Relaxed point defects in CuInSnSe4 (I-4)

Each is one defect in a periodic cell, named by the atoms that it adds and removes. Nearby atoms may have rearranged, and its site needn't be the most stable one. Unless it was free, the lattice is the bulk crystal's, which may come from another functional.

One interstitial Zn atom (Cu8In8Se32Sn8Zn, charge +2), relaxed in r2SCAN:
57
Lattice="-11.5549 0 0 0 -11.5549 0 -5.7774 -5.7774 11.3525" pbc="T T T"
Se -4.404 -7.075 1.328
Se -1.401 -4.449 1.322
Se -7.218 -10.259 1.414
Se -1.471 -10.282 1.442
Se -10.093 -7.02 1.422
Se -7.27 -4.502 1.439
Se -10.131 -1.261 1.407
Se -4.324 -1.237 1.434
Sn -11.504 -8.692 2.74
Sn -5.836 -2.835 2.741
Zn -2.886 -5.769 2.792
Sn -5.821 -8.698 2.871
Sn -11.528 -2.831 2.858
Se -13.2 -12.944 4.148
Se -7.412 -12.973 4.171
Se -9.939 -10.099 4.186
Se -4.152 -10.141 4.164
Se -7.425 -7.169 4.151
Se -9.928 -4.356 4.152
Se -13.128 -7.262 4.261
Se -4.213 -4.27 4.261
Cu -8.665 -8.636 5.638
Cu -8.69 -2.88 5.624
Cu -14.371 -14.362 5.682
In -5.791 -11.552 5.664
In -11.567 -11.534 5.655
Cu -2.988 -8.724 5.693
In -5.837 -5.837 5.72
In -11.508 -5.694 5.723
Se -10.129 -13.169 7.091
Se -4.345 -13.168 7.117
Se -13.007 -9.92 7.113
Se -7.232 -9.917 7.097
Se -10.116 -7.385 7.112
Se -4.346 -7.397 7.149
Se -13.001 -4.128 7.141
Se -7.237 -4.138 7.098
Sn -14.455 -11.543 8.479
Sn -8.685 -11.544 8.451
Sn -14.448 -5.765 8.506
Sn -8.676 -5.759 8.484
Se -16.085 -15.86 9.84
Se -10.309 -15.857 9.839
Se -12.824 -13.003 9.827
Se -7.043 -13.014 9.788
Se -16.091 -10.078 9.813
Se -10.328 -10.079 9.79
Se -7.055 -7.22 9.842
Se -12.827 -7.228 9.852
In -8.608 -14.48 11.245
Cu -5.727 -11.637 11.235
In -8.76 -8.603 11.234
In -14.447 -14.433 11.292
Cu -11.655 -11.457 11.257
In -14.471 -8.658 11.292
Cu -11.56 -5.774 11.313
Cu -5.803 -5.756 11.309

One interstitial Zn atom (Cu8In8Se32Sn8Zn), relaxed in r2SCAN:
57
Lattice="-11.5549 0 0 0 -11.5549 0 -5.7774 -5.7774 11.3525" pbc="T T T"
Se -7.581 -10.618 1.422
Se -10.085 -7.081 1.449
Se -4.27 -6.993 1.385
Se -1.488 -4.577 1.39
Se -7.218 -4.496 1.446
Se -4.362 -1.28 1.446
Se -9.73 -0.956 1.418
Se -1.384 -10.293 1.453
Sn -5.942 -8.789 2.651
Sn -11.448 -2.713 2.657
Sn -11.499 -8.7 2.832
Sn -5.815 -2.868 2.822
Zn -2.892 -5.772 2.933
Se -4.182 -10.119 4.142
Se -9.927 -4.332 4.145
Se -13.192 -12.956 4.19
Se -7.44 -7.191 4.182
Se -7.364 -13.026 4.29
Se -9.974 -10.085 4.333
Se -13.102 -7.277 4.37
Se -4.234 -4.284 4.386
Cu -14.347 -14.338 5.747
In -11.636 -11.587 5.714
In -5.711 -11.513 5.672
Cu -3.005 -8.772 5.729
Cu -8.643 -8.596 5.718
In -11.423 -5.65 5.732
Cu -8.707 -2.94 5.695
In -5.916 -5.899 5.758
Se -10.123 -13.181 7.144
Se -7.209 -9.933 7.134
Se -4.331 -13.14 7.188
Se -13.026 -9.948 7.197
Se -10.096 -7.353 7.202
Se -4.351 -7.42 7.173
Se -7.249 -4.171 7.195
Se -12.983 -4.144 7.167
Sn -8.649 -11.57 8.479
Sn -14.432 -5.792 8.502
Sn -14.458 -11.548 8.597
Sn -8.671 -5.762 8.626
Se -16.109 -15.831 9.719
Se -12.758 -7.294 9.74
Se -7.001 -13.06 9.785
Se -10.302 -10.069 9.762
Se -10.302 -15.862 10.004
Se -12.835 -13.023 9.95
Se -16.07 -10.07 9.962
Se -7.038 -7.228 9.99
Cu -17.191 -17.297 11.332
In -14.479 -14.559 11.319
In -8.567 -14.427 11.344
Cu -5.757 -11.668 11.306
Cu -11.55 -11.457 11.291
In -8.743 -8.701 11.328
In -14.389 -8.575 11.33
Cu -11.672 -5.829 11.346

One interstitial Zn atom (Cu8In8Se32Sn8Zn, charge +1, atomic moments summing to 0.7 μB), relaxed in r2SCAN:
57
Lattice="-11.5549 0 0 0 -11.5549 0 -5.7774 -5.7774 11.3525" pbc="T T T"
Se -4.406 -7.079 1.322
Se -1.395 -4.46 1.325
Se -1.596 -10.407 1.448
Se -7.182 -10.247 1.383
Se -9.944 -6.925 1.432
Se -7.39 -4.614 1.436
Se -10.158 -1.291 1.387
Se -4.178 -1.131 1.439
Sn -11.515 -8.691 2.631
Sn -5.859 -2.809 2.623
Zn -2.908 -5.765 2.821
Sn -5.818 -8.691 2.869
Sn -11.539 -2.843 2.865
Se -9.939 -10.104 4.148
Se -13.183 -12.96 4.191
Se -7.436 -12.96 4.156
Se -4.178 -10.127 4.203
Se -7.409 -7.184 4.188
Se -9.954 -4.344 4.199
Se -4.227 -4.255 4.242
Se -13.147 -7.256 4.263
Cu -8.686 -14.409 5.631
In -11.529 -11.507 5.642
Cu -8.682 -8.668 5.632
Cu -14.379 -14.386 5.701
In -5.836 -11.572 5.653
Cu -2.991 -8.691 5.702
In -5.8 -5.808 5.708
In -11.56 -5.713 5.725
Se -4.357 -13.165 7.109
Se -10.122 -13.148 7.113
Se -13.008 -9.919 7.103
Se -7.24 -9.923 7.115
Se -10.121 -7.389 7.098
Se -7.235 -4.134 7.087
Se -4.345 -7.377 7.174
Se -13.016 -4.135 7.176
Sn -14.453 -11.546 8.458
Sn -8.677 -11.542 8.494
Sn -8.67 -5.766 8.459
Sn -14.453 -5.764 8.561
Se -10.316 -15.841 9.769
Se -12.796 -13.013 9.759
Se -16.109 -10.069 9.751
Se -10.317 -10.071 9.844
Se -7.029 -7.245 9.772
Se -16.083 -15.853 9.903
Se -7.044 -13.008 9.859
Se -12.831 -7.232 9.912
In -8.725 -8.56 11.244
In -8.622 -14.537 11.255
In -14.409 -14.382 11.29
Cu -17.21 -11.623 11.26
Cu -11.684 -11.465 11.259
In -14.495 -8.719 11.296
Cu -11.479 -5.772 11.309
Cu -5.861 -5.772 11.311
